Relaxed structures: Re3Pb on amorphous ZrO2

The learned potential PET-MAD made the oxide and the electrode by melting and quenching. DFT then relaxed the atoms toward forces of 0.1 eV/Å.

A periodic stack of oxide and electrode (O84Pb16Re49Zr42), relaxed in r2SCAN:
191
Lattice="10.5 0 0 0 10.5 0 0 0 27.5529" pbc="T T T"
Zr 3.988 2.311 0.123
Zr 1.667 5.688 0.31
Zr 9.985 9.096 0.59
O 8.635 7.39 0.698
Zr 0.109 2.107 0.842
Zr 7.354 0.796 1.002
O 1.047 3.962 1.1
O 0.809 7.478 1.13
O 0.82 0.134 1.196
O 4.116 0.276 1.245
O 5.839 2.489 1.19
O 5.633 7.885 1.189
O 8.575 2.558 1.382
O 8.299 9.611 1.726
Zr 7.315 4.185 1.781
O 5.443 5.378 1.801
O 3.165 2.433 2.03
O 2.691 5.809 2.146
O 3.18 8.565 2.054
Zr 7.699 7.715 2.399
Zr 2.456 10.47 2.455
Zr 4.417 6.975 2.68
O 8.186 5.679 2.831
O 0.518 2.209 2.925
O 6.527 0.655 2.969
Zr 1.336 7.335 3.142
Zr 4.968 2.15 3.243
Zr 1.915 3.818 3.168
O 9.462 7.817 3.445
O 0.581 5.439 3.523
O 6.562 3.546 3.594
O 1.174 9.356 3.629
O 6.085 7.553 3.824
O 3.526 0.682 4.027
O 9.178 0.415 4.061
O 3.817 3.789 4.1
O 3.094 7.13 4.285
Zr 9.433 5.952 4.627
Zr 7.242 0.387 4.924
Zr 10.182 2.097 4.912
O 9.198 3.995 5.028
O 1.478 3.201 5.072
Zr 10.183 9.414 5.116
O 5.619 1.773 5.186
O 0.498 7.356 5.408
Zr 7.034 3.684 5.535
O 8.172 9.028 5.612
O 7.617 5.973 5.686
O 8.118 1.937 5.906
Zr 6.452 7.695 5.854
O 5.731 9.733 5.877
Zr 3.934 0.258 5.974
O 0.309 0.559 6.019
Zr 3.451 3.718 6.138
Zr 2.73 7.257 6.262
O 2.688 9.302 6.375
O 5.413 4.155 6.515
O 4.713 7.204 6.518
O 2.524 5.336 6.814
O 3.358 1.881 6.924
Pb 10.113 8.884 8.994
Pb 6.668 7.121 9.133
Pb 7.406 0.22 9.367
Pb 2.938 7.981 9.374
Pb 4.152 0.558 9.562
Pb 2.826 3.621 9.616
Pb 6.464 3.599 9.722
Pb 10.025 2.288 9.78
Re 4.815 5.606 10.895
Re 8.267 8.305 11.252
Re 5.123 8.047 11.53
Re 0.839 8.838 11.565
Re 9.396 0.028 11.69
Re 0.844 4.218 11.711
Re 2.378 6.63 11.822
Re 1.871 1.648 11.851
Re 8.765 4.212 11.854
Re 7.181 6.116 11.923
Re 10.176 6.51 11.852
Re 3.193 9.7 11.921
Re 7.399 2.028 11.969
Re 6.334 10.212 12.07
Re 4.441 1.645 12.346
Re 3.306 4.156 12.403
Re 5.786 3.961 12.762
Re 10.038 2.222 13.018
Re 4.398 6.649 13.505
Re 9.565 8.345 13.649
Re 7.058 8.053 13.654
Re 0.59 10.451 13.817
Re 2.278 8.323 13.932
Re 8.208 0.35 13.961
Re 1.3 5.589 14.016
Re 1.845 2.906 14.136
Re 9.168 5.74 14.113
Re 4.824 9.218 14.099
Re 7.917 3.213 14.225
Re 3.056 0.574 14.342
Re 5.806 1.335 14.422
Re 6.559 5.563 14.727
Re 3.964 4.522 14.956
Re 10.295 3.809 15.406
Re 2.862 6.824 15.92
Re 5.313 7.436 15.934
Re 9.679 9.663 15.882
Re 6.966 9.783 15.911
Re 5.997 3.325 16.049
Re 8.116 7.38 15.99
Re 0.891 1.415 16.096
Re 3.561 2.234 16.207
Re 8.7 1.775 16.295
Re 1.633 9.344 16.292
Re 4.149 9.879 16.412
Re 1.99 4.227 16.562
Re 8.146 4.569 16.557
Pb 0.163 6.677 16.922
Re 5.838 1.112 17.28
Pb 4.298 5.016 18.045
Re 7.448 2.76 18.323
Pb 10.375 3.308 18.384
Pb 7.012 6.364 18.386
Pb 2.464 0.908 18.549
Pb 3.029 8.035 18.55
Pb 8.877 10.461 18.563
Pb 5.891 9.259 18.862
O 7.23 3.05 20.312
O 5.285 5.2 20.935
O 6.036 0.056 21.14
O 9.069 5.236 21.102
O 4.056 1.982 21.317
O 1.649 7.098 21.292
Zr 7.207 6.168 21.425
O 2.491 4.664 21.457
O 7.653 8.082 21.505
O 8.746 1.132 21.575
Zr 5.603 3.232 21.649
Zr 0.539 5.421 21.617
O 0.423 3.249 21.747
Zr 8.868 3.033 21.88
Zr 3.77 6.323 21.937
O 2.117 0.448 22.01
O 3.617 8.614 22.012
Zr 1.468 9.039 21.992
Zr 7.703 10.028 22.141
Zr 4.33 0.001 22.2
O 9.98 9.17 22.308
Zr 2.391 2.739 22.356
O 7.188 4.367 22.686
O 5.691 6.795 22.766
O 4.188 3.879 23.098
O 6.291 2.109 23.347
O 0.231 5.649 23.491
O 5.983 9.768 23.603
O 9.233 2.905 23.926
O 3.339 6.329 23.874
O 3.769 0.842 23.985
O 1.425 8.563 23.976
O 8.367 10.429 24.194
O 1.908 3.16 24.325
Zr 9.83 8.998 24.334
O 8.194 7.68 24.436
Zr 6.117 7.811 24.41
Zr 6.819 3.81 24.689
O 0.337 0.285 24.975
Zr 3.56 4.392 24.987
Zr 5.721 0.881 25.1
Zr 10.496 4.445 25.12
O 8.428 4.984 25.13
O 5.485 5.324 25.229
O 4.438 8.552 25.324
Zr 9.187 1.452 25.399
Zr 2.649 7.613 25.358
Zr 2.283 0.606 25.5
O 4.888 2.819 25.596
O 7.285 2.101 25.835
O 1.931 5.565 25.756
O 9.953 8.328 26.277
O 4.182 0.596 26.416
O 10.222 2.861 26.424
Zr 8.5 6.638 26.384
O 6.511 7.343 26.368
O 2.336 9.354 26.523
O 10.266 5.617 26.79
O 2.059 1.866 27.025
O 6.347 10.316 27.061
O 3.729 4.4 27.224
O 3.521 7.065 27.234
O 9.201 0.544 27.349
Zr 5.365 5.923 27.37
O 7.244 5.061 27.494
Zr 4.42 9.208 27.547

A periodic stack of oxide and electrode (O84Pb16Re49Zr42), relaxed in r2SCAN:
191
Lattice="10.5 0 0 0 10.5 0 0 0 27.805" pbc="T T T"
Zr 6.809 5.89 0.128
Zr 7.019 1.369 0.422
Zr 1.912 3.462 0.363
O 5.723 10.092 0.359
O 2.872 1.618 0.565
Zr 9.271 3.715 0.638
O 0.474 5.076 0.934
O 2.817 6.833 1.258
O 0.043 7.665 1.422
Zr 8.989 9.212 1.447
O 0.209 2.516 1.465
O 7.645 3.154 1.648
O 8.533 5.541 1.617
Zr 1.923 8.857 1.759
O 3.253 3.8 1.899
O 5.774 5.451 1.913
O 5.641 1.598 2.027
O 0.307 10.11 2.074
O 8.336 0.593 2.277
Zr 3.728 1.803 2.543
O 3.35 10.221 2.454
Zr 3.742 5.692 2.671
O 7.943 8.215 2.731
Zr 10.43 6.09 2.82
Zr 10.313 1.309 3.122
Zr 7.291 4.752 3.151
O 1.806 1.881 3.556
O 2.223 8.204 3.612
O 1.663 5.381 3.652
O 4.597 7.246 3.685
O 5.927 9.976 3.736
Zr 6.97 1.289 3.814
O 6.144 3.337 3.935
O 8.826 2.359 4.09
O 9.21 5.026 4.05
Zr 4.087 9.267 4.221
O 10.239 7.453 4.356
O 4.166 1.417 4.545
O 4.017 4.732 4.573
Zr 7.145 8.505 4.557
O 6.998 6.256 4.695
O 8.133 10.27 4.895
O 0.221 0.463 5.048
Zr 2.122 1.343 5.452
Zr 1.428 7.848 5.524
Zr 1.96 4.638 5.577
O 2.715 9.827 5.586
Zr 4.962 6.374 5.661
O 0.599 3.091 5.759
Zr 5.134 3.139 5.751
Zr 9.038 6.157 5.822
O 5.395 8.37 5.76
O 6.864 2.018 5.878
Zr 9.008 2.708 6.122
O 2.974 6.598 6.093
O 3.088 2.988 6.332
O 0.533 5.959 6.267
O 8.34 8.052 6.265
Zr 9.433 9.942 6.428
O 5.519 4.788 6.74
O 8.591 4.501 6.794
O 0.526 8.875 6.908
O 9.26 1.185 7.354
Pb 4.641 0.244 8.364
Pb 2.482 8.289 9.253
Pb 1.618 5.068 9.446
Pb 0.869 2.038 9.474
Pb 9.252 9.198 9.645
Pb 5.291 6.032 9.818
Re 3.668 2.544 10.307
Re 5.288 9.054 10.708
Re 2.921 0.202 10.94
Re 5.665 1.136 10.854
Re 9.863 6.676 11.005
Re 7.31 7.77 11.365
Re 10.081 0.814 11.535
Re 8.034 2.578 11.635
Re 5.676 3.794 11.653
Re 10.368 4.067 11.742
Re 1.066 9.012 11.753
Re 7.61 10.404 11.848
Re 7.93 5.283 11.863
Re 2.871 4.205 12.044
Re 1.432 6.333 12.206
Re 3.49 8.053 12.315
Re 1.583 2.094 12.695
Re 4.162 1.723 12.779
Re 5.268 6.242 12.773
Re 9.32 8.678 12.753
Re 5.518 9.43 13.273
Re 2.708 10.274 13.527
Re 6.614 1.879 13.606
Re 9.544 2.435 13.675
Re 9.733 6.069 13.658
Re 7.322 7.292 13.89
Re 0.15 0.138 14.043
Re 4.713 3.93 14.038
Re 1.121 4.124 14.237
Re 3.032 6.052 14.238
Re 7.403 4.435 14.274
Re 1.17 8.069 14.252
Re 7.8 10.195 14.508
Re 3.803 8.371 15.082
Re 2.874 2.107 15.248
Re 4.851 0.442 15.308
Re 5.505 5.968 15.466
Re 9.475 8.351 15.465
Re 9.599 4.225 15.743
Re 8.067 2.077 15.789
Re 6.238 8.497 15.838
Re 1.953 10.077 15.931
Re 0.396 1.85 16.004
Re 0.996 6.144 15.952
Re 5.733 2.895 16.104
Re 3.135 4.538 16.176
Re 8.22 6.298 16.178
Re 9.352 10.46 16.772
Re 6.729 0.261 16.987
Pb 4.068 9.309 17.93
Pb 4.022 1.888 18.181
Pb 0.886 3.728 18.169
Pb 8.129 3.987 18.22
Pb 5.215 4.934 18.24
Pb 10.027 7.614 18.249
Pb 2.519 6.521 18.329
Pb 6.857 7.589 18.555
Pb 0.891 0.448 18.731
Pb 8.152 0.953 19.347
O 4.43 9.796 20.734
O 7.966 9.165 20.783
O 0.599 5.487 20.968
O 5.569 2.867 21.383
O 1.347 8.488 21.354
O 8.422 3.735 21.541
O 3.235 4.826 21.457
Zr 9.767 8.803 21.603
Zr 2.179 6.462 21.716
Zr 6.188 9.502 21.689
Zr 2.931 9.742 22.04
O 9.786 0.235 22.087
O 9.026 6.858 22.167
Zr 3.906 3.215 22.314
Zr 9.742 4.949 22.258
O 2.742 1.401 22.394
O 3.603 7.749 22.546
O 6.958 0.513 22.79
Zr 6.872 3.416 22.797
O 6.431 7.921 22.909
O 4.635 9.892 23.339
O 5.389 4.698 23.438
O 1.406 6.379 23.619
O 9.458 8.815 23.741
Zr 8.875 0.417 23.837
O 1.563 9.927 23.786
O 0.126 3.997 23.901
O 8.161 4.941 23.946
O 5.179 2.42 24.009
Zr 8.133 7.038 24.05
Zr 1.791 1.376 24.245
O 2.809 3.473 24.197
O 7.873 2.303 24.286
Zr 4.752 7.831 24.259
Zr 5.742 0.602 24.62
O 10.31 1.496 24.793
Zr 0.888 8.205 24.914
Zr 1.622 4.865 25.076
O 9.798 6.706 25.224
O 7.464 10.105 25.2
Zr 9.152 3.472 25.341
O 4.047 6.056 25.273
O 2.888 8.23 25.308
Zr 4.747 4.057 25.369
O 6.651 7.328 25.369
O 3.166 0.981 25.563
O 5.03 9.427 25.775
O 0.505 3.651 26.489
O 1.508 6.37 26.502
O 5.629 1.581 26.598
O 3.088 4.177 26.717
O 6.086 4.516 26.724
O 0.179 8.626 26.686
Zr 6.78 8.933 26.823
O 8.736 5.056 26.895
Zr 3.386 7.181 27.041
O 8.481 2.429 27.06
Zr 3.987 0.264 27.276
Zr 10.089 6.695 27.312
O 5.379 7.277 27.621
O 8.178 10.225 27.706
O 8.159 7.609 27.753
O 2.918 9.084 27.785

A periodic stack of oxide and electrode (O84Pb16Re49Zr42), relaxed in r2SCAN:
191
Lattice="10.5 0 0 0 10.5 0 0 0 27.7536" pbc="T T T"
Zr 4.502 0.842 0.006
O 2.876 2.463 0.073
Zr 3.898 4.375 0.24
O 5.559 5.674 0.162
Zr 7.566 9.798 0.169
Zr 7.523 2.483 0.322
O 9.375 3.586 0.28
O 1.601 8.475 0.462
O 5.414 2.77 0.551
O 0.78 1.068 0.838
O 9.57 9.173 0.855
O 2.74 5.869 0.97
O 8.612 0.936 1.067
O 7.868 6.308 1.173
O 3.207 0.111 1.26
O 6.087 0.496 1.3
O 0.094 6.162 1.587
Zr 5.892 7.083 1.604
O 1.156 3.628 1.682
O 4.504 8.496 1.859
O 7.202 8.693 2.048
Zr 2.398 1.925 2.195
O 7.516 3.358 2.189
O 3.789 3.848 2.333
Zr 9.589 4.102 2.35
Zr 2.392 8.951 2.268
Zr 9.125 7.496 2.426
Zr 9.973 0.32 2.485
Zr 5.693 2.76 2.994
Zr 2.172 5.144 2.961
O 1.567 0.272 3.135
O 0.188 8.78 3.136
Zr 5.398 10.049 3.104
O 4.2 1.321 3.175
O 9.996 2.281 3.238
O 2.363 7.168 3.307
O 8.712 5.602 3.381
O 5.802 6.448 3.435
O 6.598 1.132 3.858
O 0.421 4.681 4.033
O 3.609 9.379 4.095
O 2.207 2.597 4.218
O 9.005 10.434 4.196
O 8.686 7.718 4.53
O 5.561 3.664 4.718
O 2.976 5.286 4.865
O 6.257 9.265 4.859
Zr 2.565 0.443 5.091
Zr 9.439 5.808 5.241
Zr 6.314 7.226 5.152
Zr 0.345 2.807 5.274
Zr 2.717 7.398 5.282
Zr 10.247 9.102 5.376
Zr 7.538 0.235 5.542
O 0.572 0.824 5.63
O 0.498 7.042 5.704
O 9.098 3.813 5.755
O 1.831 9.155 5.929
Zr 3.514 3.534 5.961
O 4.553 7.289 6.018
O 7.428 5.818 6.05
O 3.759 1.523 6.164
Zr 6.817 3.762 6.353
O 7.23 1.854 6.604
O 1.625 3.518 6.633
O 8.786 9.547 6.628
O 5.037 4.021 7.216
Pb 8.632 4.337 8.829
Pb 5.473 6.612 9.31
Pb 8.572 7.487 9.459
Pb 1.995 4.738 9.607
Pb 10.084 0.329 9.697
Pb 2.855 0.981 9.684
Pb 1.99 8.085 9.907
Pb 6.146 0.009 10.009
Pb 4.985 3.247 9.995
Re 8.172 2.315 10.872
Re 10.039 4.21 11.169
Re 6.974 4.824 11.303
Re 10.113 8.479 11.683
Re 6.693 7.996 11.79
Re 4.053 9.326 11.789
Re 4.277 6.707 11.946
Re 1.544 0.038 12.026
Re 0.965 6.13 11.996
Re 8.266 10.455 12.051
Re 2.094 3.229 12.227
Re 8.888 6.278 12.338
Re 10.214 1.933 12.386
Re 6.389 2.194 12.583
Re 3.887 1.414 12.688
Re 4.643 4.237 12.885
Re 2.142 8.146 13.097
Re 8.441 3.712 13.279
Re 6.083 10.163 13.307
Re 6.437 5.991 13.516
Re 2.615 5.559 13.838
Re 10.26 9.96 13.784
Re 8.105 8.318 13.922
Re 0.577 4.002 14.109
Re 4.979 7.996 14.159
Re 8.164 1.175 14.313
Re 1.506 1.484 14.324
Re 3.322 10.054 14.3
Re 0.113 7.082 14.452
Re 3.417 3.161 14.918
Re 6.259 3.529 14.901
Re 8.53 5.782 15.041
Re 5.104 1.179 15.325
Re 4.86 5.551 15.632
Re 2.674 7.259 15.706
Re 1.197 9.369 15.746
Re 8.912 3.349 15.821
Re 6.856 9.785 15.883
Re 6.735 7.204 16.156
Re 9.752 0.75 16.293
Re 9.256 8.623 16.285
Re 2.824 1.029 16.541
Re 0.816 2.812 16.484
Re 0.133 5.64 16.522
Re 4.34 9.052 16.476
Re 2.512 4.83 16.594
Re 7.195 1.817 16.883
Re 4.888 3.218 17.099
Re 7.139 4.637 17.129
Pb 4.35 6.598 18.321
Pb 1.992 9.178 18.448
Pb 5.123 0.571 18.485
Pb 8.669 6.762 18.473
Pb 9.338 3.018 18.729
Pb 8.451 10.164 18.652
Pb 2.482 2.931 18.928
O 1.759 6.664 20.688
O 4.927 1.511 21.175
O 7.125 3.932 21.214
O 4.191 4.728 21.153
O 2.652 10.008 21.172
O 10.133 8.692 21.384
O 6.686 9.706 21.512
Zr 4.66 10.066 21.594
O 0.762 1.782 21.848
Zr 3.374 6.404 21.806
Zr 5.277 3.296 21.891
O 9.881 4.986 21.95
Zr 0.901 10.28 21.992
Zr 0.407 6.837 22.093
O 4.672 7.922 22.092
O 7.219 6.844 22.304
Zr 8.225 8.866 22.31
Zr 7.937 4.961 22.588
Zr 0.451 3.42 22.859
O 1.703 5.173 23.034
O 1.907 7.814 23.116
O 9.283 10.459 23.237
O 4.289 0.044 23.553
O 4.14 2.857 23.646
O 6.343 4.212 23.613
O 9.468 7.403 23.557
O 4.175 5.903 23.74
O 9.247 3.029 23.826
Zr 5.786 7.113 23.844
O 1.621 10.387 23.827
O 6.818 1.401 24.123
O 7.191 8.891 24.21
Zr 2.896 1.328 24.515
O 1.657 2.983 24.526
Zr 8.793 1.179 24.734
Zr 2.746 4.878 24.84
O 4.593 8.395 24.901
Zr 2.482 8.56 24.903
O 7.315 6.315 25.025
Zr 5.765 10.181 25.021
Zr 5.821 3.014 25.113
Zr 8.958 7.906 25.426
O 4.591 1.396 25.74
O 2.483 6.7 25.787
O 0.558 8.346 25.877
O 4.295 4.172 25.973
O 10.448 1.491 26.118
O 9.044 9.891 26.098
O 2.463 10.364 26.148
O 7.206 3.806 26.424
O 7.253 1.092 26.528
O 9.618 6.289 26.599
O 1.589 4.585 26.708
Zr 7.61 5.759 27.015
O 7.478 7.942 26.983
O 5.524 9.741 26.952
Zr 0.437 10.062 27.088
Zr 0.727 2.88 27.415
Zr 1.067 6.6 27.479

A periodic stack of oxide and electrode (O84Pb16Re49Zr42), relaxed in r2SCAN:
191
Lattice="10.5 0 0 0 10.5 0 0 0 27.1437" pbc="T T T"
O 5.678 3.657 0.082
Zr 6.817 8.542 0.111
Zr 3.183 9.406 0.101
O 8.222 2.967 0.227
Zr 7.276 5.128 0.157
O 7.685 10.368 0.22
Zr 6.395 1.67 0.355
Zr 3.765 5.831 0.474
O 1.777 5.943 0.644
O 9.98 1.174 1.001
O 7.892 7.152 1.196
O 2.166 0.023 1.339
O 0.17 3.653 1.261
O 3.47 7.814 1.345
O 10.088 8.938 1.342
O 4.868 1.26 1.734
O 3.044 4.003 1.728
O 10.319 6.408 1.986
O 5.757 8.933 2.03
O 7.648 4.53 2.104
O 5.086 5.958 2.105
Zr 8.935 2.839 2.247
O 7.273 1.643 2.278
Zr 0.535 0.096 2.486
Zr 1.24 4.954 2.462
Zr 3.552 2.335 2.812
Zr 9.087 7.74 2.966
Zr 6.32 0.076 3.214
Zr 4.421 7.745 3.167
O 8.131 9.571 3.345
O 1.832 1.452 3.493
Zr 6.312 5.066 3.494
O 9.729 1.419 3.603
O 2.503 6.434 3.579
O 10.011 4.024 3.662
O 4.904 3.556 3.841
O 0.129 9.177 3.984
O 7.613 6.633 4.063
O 2.153 3.86 4.327
O 4.664 0.984 4.379
O 3.096 8.897 4.402
O 10.201 6.659 4.628
O 5.659 8.96 4.596
O 5.064 6.338 4.749
O 7.334 3.86 4.841
Zr 0.526 2.558 4.891
Zr 1.464 7.659 4.923
O 7.215 0.951 5.028
Zr 8.979 10.438 5.152
Zr 3.441 5.092 5.34
Zr 9.034 5.087 5.386
Zr 5.778 2.51 5.535
Zr 4.302 9.847 5.841
O 0.075 0.939 5.939
Zr 6.818 7.516 5.939
O 8.284 8.77 6.016
O 2.352 6.481 6.235
O 10.247 3.853 6.252
O 4.569 3.865 6.397
O 7.807 6.002 6.684
O 4.865 1.048 6.899
O 5.205 8.34 7.077
Pb 1.385 9.441 7.76
Pb 7.401 3.34 8.294
Pb 8.928 0.516 8.38
Pb 2.126 4.385 8.705
Re 4.752 0.794 8.808
Pb 10.083 6.995 8.887
Re 5.062 8.556 9.028
Re 3.023 9.857 9.991
Re 6.731 10.205 10.097
Re 2.713 7.109 10.16
Re 0.551 0.546 10.325
Re 7.219 7.631 10.313
Re 2.866 1.915 10.487
Re 5.594 2.413 10.481
Re 6.382 4.804 10.489
Re 0.27 3.117 10.558
Re 8.818 5.159 10.61
Re 8.392 2.151 10.8
Re 3.801 4.405 11.045
Re 4.992 6.842 11.142
Re 0.907 8.591 11.069
Re 0.819 5.556 11.292
Re 8.962 9.894 11.273
Re 4.87 0.117 11.63
Re 9.367 7.378 11.962
Re 3.304 8.675 12.387
Re 2.102 0.468 12.634
Re 1.697 3.281 12.636
Re 6.939 3.43 12.614
Re 6.772 8.771 12.552
Re 7.199 6.101 12.719
Re 10.124 1.452 12.763
Re 4.174 2.368 12.816
Re 2.931 6.046 12.788
Re 7.398 0.885 12.908
Re 9.46 4.06 12.92
Re 1.067 8.268 13.526
Re 5.074 4.846 13.67
Re 4.95 7.544 13.887
Re 9.039 9.384 13.936
Re 5.143 10.392 14.109
Re 0.85 5.353 14.16
Re 9.234 6.641 14.382
Re 5.801 2.389 14.813
Re 8.582 2.391 14.789
Re 0.527 0.11 14.899
Re 3.014 1.419 14.932
Re 3.077 3.963 14.866
Re 7.481 4.704 14.949
Re 0.623 2.872 15.075
Re 2.937 9.369 15.096
Re 2.687 6.833 15.286
Re 7.471 0.232 15.422
Pb 7.114 7.807 15.758
Re 0.38 7.832 15.913
Pb 4.994 5.128 16.677
Pb 9.773 5.001 16.819
Pb 4.898 0.723 17.179
Pb 7.12 3.023 17.421
Pb 4.478 8.165 17.353
Pb 9.89 1.606 17.456
Pb 2.415 2.989 17.539
Pb 1.651 9.845 17.712
Pb 8.934 9.172 17.763
Pb 1.841 6.396 18.073
O 5.071 6.913 20.54
O 6.932 1.861 20.62
O 0.187 2.672 20.619
O 0.051 9.659 20.551
O 7.406 5.306 20.716
O 2.584 0.928 20.928
O 10.359 6.273 20.939
O 5.319 9.811 20.892
O 4.545 3.943 21.176
O 2.563 7.853 21.176
Zr 7.117 10.459 21.235
Zr 6.592 3.591 21.414
Zr 0.423 0.913 21.515
Zr 10.412 4.408 21.582
Zr 3.662 6.064 21.587
Zr 6.762 6.885 21.59
Zr 0.518 8.08 21.564
O 7.937 8.593 21.79
Zr 3.517 9.749 21.8
Zr 3.143 2.638 21.943
O 2.063 4.524 21.896
O 9 0.837 22.234
O 8.517 3.765 22.535
O 1.631 9.616 22.828
O 5.315 6.045 22.919
O 1.341 2.031 23.042
O 3.915 0.942 23.142
O 6.721 0.047 23.232
O 6.207 2.904 23.289
O 0.096 4.929 23.544
O 2.866 6.637 23.519
O 7.827 6.675 23.525
O 10.283 8.138 23.518
O 4.321 8.802 23.535
Zr 8.026 1.752 23.822
O 3.422 3.419 23.858
Zr 8.34 8.743 23.971
Zr 8.684 5.032 24.333
Zr 1.958 4.958 24.358
Zr 1.846 8.327 24.535
Zr 4.941 7.043 24.735
Zr 5.095 10.485 24.698
O 8.869 0.04 24.825
Zr 2.282 1.624 24.834
O 9.156 2.987 24.921
O 6.412 8.601 25.045
Zr 5.19 3.439 25.073
O 6.878 4.707 25.234
O 2.879 10.14 25.27
O 6.551 1.571 25.4
O 1.047 6.5 25.38
O 3.969 5.172 25.596
O 1.505 3.445 25.702
O 4.13 1.802 25.761
O 0.588 1.045 25.866
O 3.435 7.7 25.915
O 8.851 8.235 26.064
O 9.177 5.433 26.376
O 0.982 8.816 26.385
Zr 10.28 2.784 26.611
O 5.797 6.662 26.729
Zr 9.722 10.109 26.685
O 5.098 9.966 26.756
Zr 10.479 7.01 27.122

A periodic stack of oxide and electrode (O84Pb16Re49Zr42), relaxed in r2SCAN:
191
Lattice="10.5 0 0 0 10.5 0 0 0 27.2691" pbc="T T T"
Zr 1.693 8.029 0.14
Zr 9.355 0.381 0.202
Zr 1.889 2.733 0.279
Zr 7.295 3.12 0.435
Zr 9.4 5.805 0.643
O 0.404 9.603 0.666
O 5.625 10.066 0.933
O 3.06 1.311 1.22
O 0.385 1.628 1.224
O 0.564 4.185 1.204
O 3.197 6.652 1.155
O 0.551 6.77 1.244
O 2.871 9.206 1.191
O 3.176 4.044 1.253
O 5.719 4.751 1.369
O 5.718 2.092 1.468
O 5.806 7.505 1.472
O 8.215 9.545 1.614
O 8.312 1.647 1.741
O 8.428 4.336 1.746
Zr 1.58 0.139 2.187
O 8.568 6.866 2.213
Zr 1.902 5.416 2.326
Zr 6.767 0.324 2.457
Zr 4.054 8.241 2.555
Zr 9.893 2.88 2.722
Zr 6.72 6.153 2.717
Zr 4.842 3.314 2.827
O 0.348 9.332 3.296
Zr 8.97 8.539 3.366
O 2.43 7.203 3.497
O 5.39 9.49 3.556
O 0.85 1.694 3.687
O 0.256 4.714 3.651
O 2.834 9.905 3.694
O 3.546 2.17 3.84
O 3.154 4.689 3.845
O 5 6.836 3.775
O 5.946 1.586 3.978
O 6.166 4.453 3.966
O 7.928 10.134 4.171
O 7.388 7.464 4.292
O 8.959 2.292 4.453
Zr 4.215 0.451 4.839
O 10.136 7.409 4.811
Zr 1.451 8.519 4.92
Zr 3.665 6.282 5.315
Zr 5.938 8.366 5.341
Zr 2.765 3.221 5.442
Zr 10.378 5.473 5.459
Zr 7.408 1.246 5.595
O 3.768 8.417 5.554
Zr 0.084 1.449 5.664
O 8.452 5.107 5.802
O 0.875 10.115 5.883
O 0.822 3.425 6.04
Zr 6.534 4.692 5.999
O 1.732 6.429 5.959
O 5.849 10.34 6.054
O 3.11 1.428 6.194
O 4.147 4.43 6.203
O 5.597 6.59 6.3
O 6.579 2.817 6.499
O 8.991 0.953 6.73
Pb 7.911 8.777 8.672
Pb 9.474 5.851 8.808
Pb 0.959 0.864 8.929
Pb 4.084 2.092 9.147
Pb 3.646 6.096 9.069
Pb 0.873 8.307 9.244
Pb 4.571 9.387 9.349
Pb 6.615 5.09 9.409
Pb 7.573 1.884 9.518
Pb 1.314 3.856 9.554
Re 9.363 10.007 10.864
Re 10.062 1.965 11.183
Re 0.371 6.034 11.342
Re 8.128 6.995 11.312
Re 6.802 9.307 11.325
Re 4.904 3.743 11.379
Re 5.39 6.927 11.387
Re 8.948 4.256 11.453
Re 2.646 7.67 11.483
Re 5.311 1.129 11.638
Re 2.166 10.366 11.646
Re 2.848 5.222 11.747
Re 2.543 2.33 12.005
Re 0.231 8.392 12.202
Re 7.95 1.323 12.436
Re 4.32 9.227 12.357
Re 6.676 4.98 12.62
Re 0.674 3.987 12.879
Re 8.514 9.123 13.26
Re 9.218 6.204 13.505
Pb 0.199 0.968 13.615
Re 4.207 6.619 13.714
Re 3.724 1.06 13.797
Re 3.73 3.913 13.777
Re 6.705 7.395 13.845
Re 6.286 10.306 13.77
Re 5.964 2.506 13.894
Re 1.481 6.454 13.967
Re 2.014 9.319 14.072
Re 8.399 3.731 14.253
Re 10.265 8.314 14.948
Re 4.556 9.01 14.928
Re 8.223 0.904 15.011
Re 1.884 2.712 15.006
Re 5.97 4.858 15.101
Re 0.127 4.525 15.378
Re 3.224 5.201 15.872
Re 8.136 6.268 15.889
Re 7.427 8.838 16
Re 4.269 2.689 16.097
Re 2.692 7.646 16.077
Re 2.971 0.242 16.232
Re 5.788 0.637 16.228
Re 0.377 0.09 16.319
Re 5.519 7.081 16.297
Re 9.693 2.409 16.412
Re 7.184 2.892 16.429
Re 0.52 6.666 16.631
Re 9.533 8.718 17.311
Re 4.649 9.233 17.447
Pb 1.86 2.673 17.945
Pb 5.444 4.735 18.026
Pb 7.934 0.54 18.209
Pb 9.215 4.714 18.16
Pb 1.789 9.017 18.439
O 2.11 0.615 20.581
O 10.03 6.606 20.814
O 2.677 7.491 20.898
O 6.812 1.227 21.078
O 1.49 4.359 21.138
O 4.479 4.982 21.194
O 6.549 7.024 21.25
O 9.989 2.61 21.275
O 8.039 4.251 21.278
O 4.761 9.811 21.397
Zr 1.484 2.215 21.475
Zr 2.718 9.364 21.474
Zr 9.967 4.855 21.72
Zr 6.304 5.175 21.872
Zr 2.804 5.752 21.86
Zr 8.11 2.266 22.07
O 0.754 9.415 22.22
Zr 5.165 1.2 22.334
O 3.373 2.322 22.295
Zr 9.878 7.89 22.308
O 8.161 8.941 22.317
Zr 6.072 8.528 22.383
O 6.108 3.076 22.614
O 1.134 6.639 23.097
O 8.94 6.207 23.216
O 4.428 7.503 23.186
O 9.16 0.973 23.424
O 2.981 9.764 23.51
O 6.335 10.427 23.454
O 1.242 1.67 23.571
O 0.023 4.092 23.571
O 2.791 4.708 23.716
O 6.336 5.355 23.898
O 8.108 3.098 24.114
Zr 0.998 10.101 24.194
O 4.765 1.847 24.348
Zr 2.957 2.762 24.342
O 9.902 8.754 24.341
Zr 8.171 9.877 24.251
O 7.026 8.065 24.595
Zr 6.153 3.4 24.715
Zr 1.106 5.488 24.718
Zr 9.93 2.487 24.807
Zr 3.751 8.212 24.907
Zr 7.902 6.232 24.968
O 1.925 8.982 25.64
O 10.438 0.623 25.694
O 1.279 3.51 25.708
O 4.315 4.023 25.827
O 9.893 5.732 25.896
O 2.524 6.56 25.925
O 4.834 9.642 25.884
O 2.858 1.551 26.061
O 5.127 7.099 26.172
O 6.293 1.989 26.308
O 7.155 4.598 26.261
O 7.869 10.033 26.295
O 8.989 2.453 26.674
Zr 4.643 0.918 26.891
O 7.986 7.083 26.925
Zr 6.499 8.538 26.972
Zr 4.432 5.504 27.148
